Relaxed structures from a DFT study of Sb on Te's site at the perfect screw dislocation in CdTe (F-43m)

They can include metastable forms and reference structures, such as a clean host or a free molecule. Learned potentials proposed many of the starting structures, and made any amorphous part.

The defect in the perfect supercell (Cd288SbTe287, charge +1), relaxed in r2SCAN:
576
Lattice="24.0947 -22.7167 0 24.0947 22.7167 0 0 0 18.5481" pbc="T T T"
Te 24.109 -19.854 0.017
Cd 26.79 -18.911 0.01
Te 18.746 -16.053 0.015
Te 26.78 -16.076 0.003
Cd 21.428 -15.118 0.011
Te 13.384 -12.293 0.009
Te 21.424 -12.284 0.004
Cd 16.062 -11.348 0.007
Te 16.062 -8.512 0.005
Cd 10.706 -7.57 0.01
Cd 18.74 -7.569 -0.001
Te 10.704 -4.732 0.008
Cd 5.369 -3.782 0.016
Cd 13.384 -3.79 0.003
Te 13.383 -0.951 0
Te 5.35 -0.944 0.009
Cd 0.05 0.033 0.029
Cd 8.031 0.002 0.003
Te 8.029 2.84 0.001
Te 40.151 2.939 0.041
Cd 42.849 3.834 0.026
Te 34.802 6.636 0.001
Cd 29.445 7.574 -0.001
Cd 37.476 7.588 0.01
Te 29.445 10.414 0.008
Cd 24.087 11.35 0.006
Cd 32.123 11.361 0.008
Te 24.079 14.197 0.009
Te 32.122 14.2 0.014
Cd 18.725 15.095 0.011
Cd 26.765 15.136 0.012
Te 26.783 17.979 0.038
Te 45.549 -0.904 0.06
Cd 40.197 0.131 0.089
Cd 21.49 18.997 0.109
Te 42.949 -4.757 0.21
Cd 37.269 -3.561 0.433
Cd 22.766 -18.911 2.335
Te 22.761 -16.077 2.327
Te 30.789 -16.087 2.316
Cd 17.402 -15.12 2.335
Cd 25.44 -15.133 2.322
Te 17.402 -12.286 2.328
Te 25.439 -12.296 2.316
Te 33.464 -12.306 2.304
Cd 12.044 -11.351 2.329
Cd 28.116 -11.353 2.309
Cd 20.081 -11.346 2.323
Te 12.043 -8.513 2.329
Te 20.081 -8.51 2.318
Te 28.121 -8.513 2.302
Te 36.139 -8.535 2.306
Cd 38.818 -7.651 2.269
Cd 14.723 -7.57 2.324
Cd 22.759 -7.569 2.311
Cd 30.799 -7.576 2.292
Te 38.902 -4.777 2.305
Te 6.693 -4.732 2.337
Te 14.723 -4.732 2.321
Te 22.759 -4.732 2.305
Te 30.791 -4.733 2.285
Cd 9.372 -3.784 2.328
Cd 17.403 -3.79 2.316
Cd 25.432 -3.781 2.295
Cd 33.456 -3.793 2.272
Te 17.402 -0.952 2.314
Te 33.479 -0.95 2.287
Te 1.355 -0.939 2.347
Te 9.366 -0.946 2.322
Te 25.432 -0.942 2.303
Cd 4.035 0.011 2.335
Cd 12.046 -0.002 2.317
Cd 20.081 -0.011 2.309
Cd 28.104 0.006 2.299
Cd 36.134 0.05 2.307
Te 4.021 2.847 2.328
Te 12.045 2.837 2.313
Te 20.083 2.827 2.308
Te 28.108 2.844 2.307
Te 36.137 2.873 2.318
Te 44.178 2.866 2.34
Cd 6.701 3.792 2.321
Cd 14.724 3.777 2.309
Cd 22.755 3.785 2.307
Cd 30.781 3.795 2.309
Te 14.722 6.618 2.304
Te 22.754 6.627 2.309
Te 30.785 6.632 2.318
Te 38.813 6.667 2.341
Cd 17.402 7.55 2.306
Cd 9.372 7.57 2.31
Cd 25.43 7.571 2.316
Cd 33.46 7.581 2.32
Te 17.409 10.391 2.301
Te 25.428 10.413 2.323
Te 33.461 10.419 2.326
Cd 12.049 11.333 2.302
Cd 20.081 11.344 2.322
Cd 28.107 11.357 2.326
Te 20.084 14.191 2.331
Te 28.101 14.198 2.333
Cd 22.76 15.135 2.341
Cd 30.782 15.145 2.33
Te 41.507 -0.919 2.369
Cd 44.186 0.037 2.375
Cd 38.804 3.841 2.372
Te 22.801 17.979 2.391
Cd 25.474 18.941 2.365
Cd 41.568 -3.746 2.47
Cd 26.777 -18.923 4.645
Te 18.738 -16.077 4.65
Te 26.772 -16.087 4.64
Cd 21.418 -15.134 4.645
Cd 29.451 -15.142 4.634
Te 21.417 -12.298 4.64
Te 29.448 -12.303 4.629
Cd 24.095 -11.354 4.633
Cd 32.126 -11.364 4.624
Cd 16.061 -11.347 4.648
Te 16.063 -8.511 4.643
Te 24.096 -8.517 4.628
Te 32.123 -8.521 4.616
Cd 10.702 -7.569 4.646
Cd 18.742 -7.569 4.638
Cd 26.772 -7.572 4.618
Cd 34.792 -7.574 4.621
Te 10.706 -4.731 4.646
Te 18.744 -4.732 4.634
Te 26.765 -4.732 4.614
Te 34.81 -4.731 4.585
Cd 13.386 -3.787 4.64
Cd 21.423 -3.792 4.628
Cd 29.434 -3.781 4.6
Cd 37.488 -3.792 4.591
Te 21.423 -0.954 4.625
Te 37.477 -0.95 4.603
Te 13.383 -0.949 4.636
Te 29.45 -0.944 4.611
Cd 8.039 0.002 4.644
Cd 16.062 -0.008 4.631
Cd 24.095 0.001 4.624
Cd 32.124 0.003 4.607
Te 8.032 2.84 4.639
Te 16.062 2.832 4.627
Te 24.094 2.841 4.626
Te 32.121 2.841 4.623
Cd 10.711 3.783 4.633
Cd 18.741 3.769 4.624
Cd 26.769 3.787 4.628
Cd 34.786 3.808 4.64
Te 10.708 6.623 4.628
Te 18.744 6.609 4.621
Te 26.769 6.628 4.634
Te 34.798 6.642 4.642
Cd 13.387 7.559 4.625
Cd 21.417 7.563 4.631
Cd 29.445 7.574 4.638
Te 13.388 10.402 4.622
Te 21.418 10.406 4.64
Te 29.444 10.414 4.645
Cd 16.066 11.337 4.614
Cd 24.094 11.352 4.646
Cd 32.121 11.362 4.645
Te 16.068 14.183 4.601
Te 32.117 14.201 4.65
Cd 18.743 15.127 4.649
Te 24.097 -19.869 4.651
Te 13.382 -12.287 4.652
Cd 5.368 -3.783 4.66
Te 5.359 -0.945 4.653
Te 45.521 -0.945 4.671
Cd 0.009 0.013 4.659
Cd 40.143 0.02 4.685
Te 40.155 2.853 4.663
Cd 42.831 3.807 4.659
Cd 37.471 7.596 4.663
Te 24.093 14.196 4.661
Cd 26.773 15.141 4.657
Te 26.785 17.982 4.681
Cd 21.436 18.934 4.691
Te 42.858 -4.745 4.761
Te 33.459 -12.312 6.942
Cd 28.104 -11.361 6.945
Te 28.099 -8.523 6.94
Te 36.133 -8.53 6.929
Cd 22.76 -7.573 6.95
Cd 30.772 -7.579 6.931
Cd 38.808 -7.596 6.914
Te 38.825 -4.751 6.883
Te 22.763 -4.735 6.947
Te 30.76 -4.739 6.917
Cd 25.44 -3.788 6.943
Cd 33.421 -3.782 6.886
Te 17.402 -0.953 6.948
Te 25.437 -0.948 6.94
Te 33.459 -0.945 6.924
Cd 20.081 -0.016 6.943
Cd 28.112 -0.003 6.936
Cd 36.126 0.018 6.918
Te 20.086 2.822 6.936
Te 28.109 2.837 6.944
Te 36.136 2.851 6.946
Cd 14.724 3.772 6.946
Cd 22.756 3.785 6.946
Cd 30.783 3.784 6.947
Te 14.723 6.612 6.942
Cd 17.401 7.548 6.935
Cd 9.368 7.564 6.947
Te 17.405 10.389 6.927
Cd 12.041 11.343 6.937
Cd 22.753 -18.923 6.966
Te 22.752 -16.088 6.962
Te 30.784 -16.093 6.952
Cd 17.398 -15.134 6.97
Cd 25.43 -15.142 6.956
Te 17.401 -12.298 6.964
Te 25.428 -12.306 6.952
Cd 20.079 -11.354 6.959
Cd 12.04 -11.347 6.97
Te 12.042 -8.511 6.965
Te 20.082 -8.517 6.955
Cd 14.722 -7.569 6.961
Te 6.694 -4.735 6.978
Te 14.723 -4.732 6.958
Cd 9.373 -3.787 6.967
Cd 17.403 -3.79 6.952
Te 1.338 -0.945 6.977
Te 9.367 -0.948 6.964
Te 41.49 -0.946 6.99
Cd 4.02 0.003 6.968
Cd 12.047 -0.005 6.956
Cd 44.162 0.015 6.97
Te 4.013 2.84 6.963
Te 12.045 2.834 6.951
Te 44.169 2.848 6.973
Cd 6.692 3.785 6.956
Cd 38.813 3.797 6.982
Te 22.754 6.627 6.953
Te 30.784 6.624 6.955
Te 38.816 6.633 6.971
Cd 25.43 7.569 6.954
Cd 33.456 7.581 6.962
Te 25.429 10.412 6.965
Te 33.459 10.418 6.964
Cd 20.076 11.342 6.959
Cd 28.108 11.355 6.966
Te 20.075 14.187 6.972
Te 28.102 14.196 6.978
Cd 22.749 15.136 6.976
Cd 30.782 15.142 6.971
Te 22.753 17.98 7.015
Cd 25.432 18.935 6.987
Cd 41.487 -3.782 7.059
Cd 37.363 -3.759 9.089
Te 32.103 -8.531 9.248
Cd 34.775 -7.589 9.238
Te 34.728 -4.747 9.207
Te 37.461 -0.934 9.234
Te 18.752 6.59 9.239
Cd 16.056 11.319 9.242
Te 16.059 14.159 9.215
Te 24.088 -19.874 9.285
Cd 26.769 -18.928 9.279
Te 18.737 -16.087 9.286
Te 26.763 -16.093 9.275
Cd 21.415 -15.139 9.281
Cd 29.442 -15.15 9.269
Te 13.382 -12.298 9.284
Te 21.416 -12.302 9.277
Te 29.436 -12.312 9.264
Cd 16.06 -11.352 9.281
Cd 24.095 -11.357 9.273
Cd 32.112 -11.371 9.258
Te 16.062 -8.515 9.278
Te 24.097 -8.519 9.269
Cd 10.705 -7.57 9.285
Cd 18.741 -7.572 9.273
Cd 26.773 -7.572 9.265
Te 10.705 -4.733 9.286
Te 18.743 -4.734 9.27
Te 26.781 -4.733 9.262
Cd 5.357 -3.787 9.293
Cd 13.385 -3.79 9.278
Cd 21.421 -3.792 9.265
Cd 29.459 -3.79 9.261
Te 13.383 -0.953 9.273
Te 21.421 -0.954 9.262
Te 29.449 -0.951 9.255
Te 5.345 -0.95 9.289
Te 45.509 -0.935 9.288
Cd 0.007 0.01 9.291
Cd 8.027 -0.004 9.281
Cd 16.062 -0.013 9.267
Cd 24.095 -0.003 9.259
Cd 32.122 -0.003 9.251
Cd 40.143 -0.003 9.306
Te 8.025 2.833 9.275
Te 16.062 2.825 9.263
Te 24.094 2.837 9.263
Te 32.125 2.836 9.264
Te 40.152 2.835 9.296
Cd 10.705 3.774 9.27
Cd 18.745 3.752 9.254
Cd 26.77 3.782 9.263
Cd 34.796 3.794 9.268
Cd 42.825 3.795 9.289
Te 10.702 6.614 9.265
Te 26.77 6.622 9.27
Te 34.799 6.63 9.276
Cd 13.381 7.55 9.261
Cd 21.414 7.574 9.271
Cd 29.445 7.57 9.273
Cd 37.474 7.583 9.286
Te 13.377 10.391 9.253
Te 21.407 10.42 9.288
Te 29.446 10.409 9.282
Cd 24.087 11.352 9.281
Cd 32.122 11.359 9.284
Te 24.075 14.198 9.305
Te 32.122 14.197 9.287
Cd 18.721 15.126 9.279
Cd 26.761 15.133 9.296
Te 26.769 17.976 9.299
Cd 21.367 18.958 9.289
Te 42.805 -4.745 9.385
Te 38.663 -4.803 11.359
Cd 38.771 -7.635 11.512
Te 17.418 10.336 11.529
Cd 22.747 -18.926 11.599
Te 22.75 -16.091 11.599
Te 30.773 -16.102 11.587
Cd 17.399 -15.132 11.601
Cd 25.43 -15.143 11.595
Te 17.401 -12.297 11.599
Te 25.432 -12.305 11.591
Te 33.443 -12.326 11.575
Cd 12.043 -11.353 11.601
Cd 20.079 -11.352 11.595
Cd 28.11 -11.358 11.586
Te 36.094 -8.556 11.553
Te 12.044 -8.516 11.602
Te 20.08 -8.515 11.592
Te 28.115 -8.519 11.583
Cd 14.723 -7.571 11.597
Cd 22.758 -7.572 11.587
Cd 30.791 -7.574 11.578
Te 6.685 -4.737 11.612
Te 14.724 -4.734 11.595
Te 22.762 -4.734 11.584
Te 30.808 -4.734 11.579
Cd 41.289 -3.851 11.617
Cd 9.365 -3.79 11.603
Cd 17.403 -3.792 11.589
Cd 25.438 -3.786 11.578
Cd 33.491 -3.793 11.583
Te 1.319 -0.955 11.616
Te 9.362 -0.953 11.598
Te 17.402 -0.954 11.586
Te 33.462 -0.952 11.571
Te 41.465 -1 11.622
Te 25.434 -0.947 11.578
Cd 4.007 -0.006 11.605
Cd 12.043 -0.012 11.591
Cd 20.08 -0.013 11.581
Cd 28.108 -0.001 11.573
Cd 36.127 0.013 11.559
Cd 44.117 0.001 11.562
Te 4.005 2.831 11.597
Te 12.039 2.826 11.588
Te 20.081 2.826 11.579
Te 28.11 2.838 11.582
Te 36.14 2.848 11.585
Te 44.162 2.834 11.609
Cd 6.686 3.776 11.592
Cd 14.72 3.761 11.581
Cd 22.753 3.782 11.581
Cd 30.784 3.788 11.58
Cd 38.812 3.804 11.604
Te 14.719 6.599 11.577
Te 22.752 6.623 11.586
Te 30.785 6.626 11.591
Te 38.817 6.637 11.603
Cd 17.41 7.5 11.557
Cd 9.357 7.552 11.58
Cd 25.43 7.564 11.588
Cd 33.46 7.576 11.595
Te 25.43 10.406 11.596
Te 33.462 10.414 11.601
Cd 12.025 11.323 11.566
Cd 20.059 11.373 11.604
Cd 28.108 11.35 11.601
Te 20.025 14.228 11.64
Te 28.105 14.192 11.609
Cd 22.725 15.089 11.635
Cd 30.785 15.14 11.605
Te 22.727 17.957 11.601
Cd 25.433 18.921 11.603
Cd 37.602 -3.812 13.79
Te 15.966 13.95 13.771
Cd 24.104 -22.674 13.928
Te 24.097 -19.851 13.923
Cd 26.785 -18.918 13.917
Te 18.74 -16.077 13.92
Te 26.774 -16.083 13.912
Cd 21.419 -15.131 13.916
Cd 29.453 -15.138 13.907
Te 13.384 -12.295 13.92
Te 21.419 -12.295 13.913
Te 29.454 -12.299 13.903
Cd 16.062 -11.35 13.917
Cd 24.098 -11.352 13.908
Cd 32.132 -11.357 13.898
Te 16.062 -8.514 13.916
Te 24.1 -8.514 13.905
Te 32.145 -8.514 13.893
Cd 10.706 -7.573 13.92
Cd 18.741 -7.57 13.91
Cd 26.776 -7.569 13.899
Cd 34.821 -7.568 13.893
Te 10.705 -4.735 13.919
Te 18.742 -4.733 13.908
Te 26.781 -4.73 13.897
Te 34.89 -4.724 13.881
Cd 5.345 -3.791 13.926
Cd 13.384 -3.791 13.913
Cd 21.42 -3.79 13.901
Cd 29.456 -3.787 13.889
Te 5.341 -0.954 13.922
Te 13.382 -0.953 13.91
Te 21.42 -0.952 13.9
Te 37.47 -0.962 13.867
Te 29.448 -0.947 13.893
Te 45.475 -0.867 13.937
Cd 8.024 -0.012 13.917
Cd 16.061 -0.013 13.904
Cd 24.094 0 13.896
Cd 32.116 0.01 13.878
Cd 40.116 0.02 13.899
Te 8.014 2.825 13.912
Te 16.06 2.826 13.902
Te 24.093 2.84 13.899
Te 32.126 2.845 13.901
Te 40.158 2.854 13.924
Cd 10.695 3.755 13.908
Cd 18.74 3.762 13.899
Cd 26.769 3.785 13.899
Cd 34.799 3.797 13.902
Cd 42.832 3.807 13.922
Te 10.678 6.592 13.902
Te 18.74 6.601 13.896
Te 26.769 6.625 13.908
Te 34.802 6.633 13.914
Cd 13.357 7.502 13.898
Cd 21.409 7.565 13.902
Cd 29.446 7.57 13.91
Cd 37.475 7.587 13.919
Te 13.331 10.337 13.887
Te 21.406 10.411 13.91
Te 29.447 10.41 13.919
Cd 16.037 11.132 13.855
Cd 24.089 11.331 13.916
Cd 32.124 11.358 13.919
Te 24.098 14.181 13.93
Te 32.121 14.197 13.924
Cd 18.536 15.063 13.916
Cd 26.779 15.14 13.928
Te 26.751 17.981 13.935
Cd 21.932 19.142 13.98
Te 41.974 -4.867 14.213
Sb 39.434 -4.889 15.628
Cd 38.941 -7.614 16.1
Cd 33.482 -3.76 16.137
Cd 36.112 0.017 16.148
Cd 22.787 -18.883 16.25
Te 22.768 -16.055 16.238
Te 30.789 -16.086 16.226
Cd 17.401 -15.127 16.238
Cd 25.45 -15.123 16.232
Te 17.402 -12.292 16.236
Te 25.443 -12.288 16.227
Te 33.48 -12.294 16.215
Cd 12.044 -11.351 16.239
Cd 20.081 -11.349 16.232
Cd 28.121 -11.347 16.221
Te 12.044 -8.514 16.239
Te 20.082 -8.512 16.229
Te 28.124 -8.508 16.218
Te 36.221 -8.494 16.189
Cd 14.723 -7.57 16.234
Cd 22.759 -7.569 16.223
Cd 30.8 -7.57 16.204
Te 6.686 -4.735 16.241
Te 14.723 -4.733 16.232
Te 22.761 -4.731 16.22
Te 30.817 -4.727 16.204
Cd 9.368 -3.79 16.237
Cd 17.401 -3.79 16.225
Cd 25.436 -3.783 16.212
Te 1.327 -0.95 16.241
Te 9.364 -0.952 16.234
Te 17.401 -0.952 16.223
Te 25.434 -0.944 16.215
Te 33.454 -0.932 16.209
Cd 4.014 0.003 16.239
Cd 12.044 -0.011 16.23
Cd 20.079 -0.011 16.218
Cd 28.107 0.005 16.209
Te 4.014 2.841 16.237
Te 12.042 2.827 16.226
Te 20.081 2.828 16.218
Te 28.109 2.843 16.218
Te 36.145 2.849 16.222
Cd 6.694 3.791 16.232
Cd 14.722 3.764 16.223
Cd 22.753 3.785 16.217
Cd 30.782 3.791 16.218
Cd 38.814 3.812 16.234
Te 14.72 6.602 16.218
Te 22.751 6.626 16.22
Te 30.786 6.629 16.229
Te 38.818 6.645 16.238
Cd 17.405 7.526 16.222
Cd 9.372 7.58 16.222
Cd 25.429 7.566 16.226
Cd 33.46 7.58 16.231
Te 17.402 10.364 16.213
Te 25.429 10.408 16.237
Te 33.462 10.417 16.238
Cd 12.065 11.375 16.206
Cd 20.061 11.36 16.222
Cd 28.108 11.352 16.236
Te 20.024 14.21 16.201
Te 28.107 14.194 16.246
Cd 22.722 15.075 16.228
Cd 30.787 15.142 16.243
Te 41.524 -0.733 16.288
Cd 44.236 0.091 16.323
Te 44.197 2.909 16.25
Te 22.761 17.946 16.329
Cd 25.459 18.925 16.278
Cd 41.393 -3.42 16.911
Cd 29.459 -15.133 18.545
Te 29.459 -12.294 18.539
Cd 32.136 -11.352 18.53
Cd 24.103 -11.346 18.546
Te 24.103 -8.509 18.541
Te 32.154 -8.507 18.521
Cd 26.779 -7.564 18.534
Cd 34.851 -7.626 18.506
Te 34.816 -4.753 18.478
Te 18.74 -4.732 18.544
Te 26.783 -4.725 18.528
Cd 21.417 -3.789 18.537
Cd 29.457 -3.779 18.513
Te 21.419 -0.95 18.537
Te 29.449 -0.941 18.529
Te 37.512 -0.849 18.503
Cd 16.062 -0.011 18.543
Cd 24.092 0.002 18.532
Cd 32.116 0.014 18.536
Te 16.063 2.828 18.542
Te 24.093 2.842 18.536
Te 32.125 2.848 18.538
Cd 10.708 3.782 18.542
Cd 18.742 3.764 18.539
Cd 26.768 3.788 18.537
Cd 34.796 3.801 18.537
Te 10.705 6.622 18.538
Te 18.745 6.603 18.541
Te 26.769 6.627 18.545
Cd 13.383 7.558 18.531
Cd 21.414 7.571 18.538
Te 13.383 10.401 18.527
Te 21.406 10.416 18.539
Cd 16.066 11.315 18.529
Te 16.064 14.157 18.5
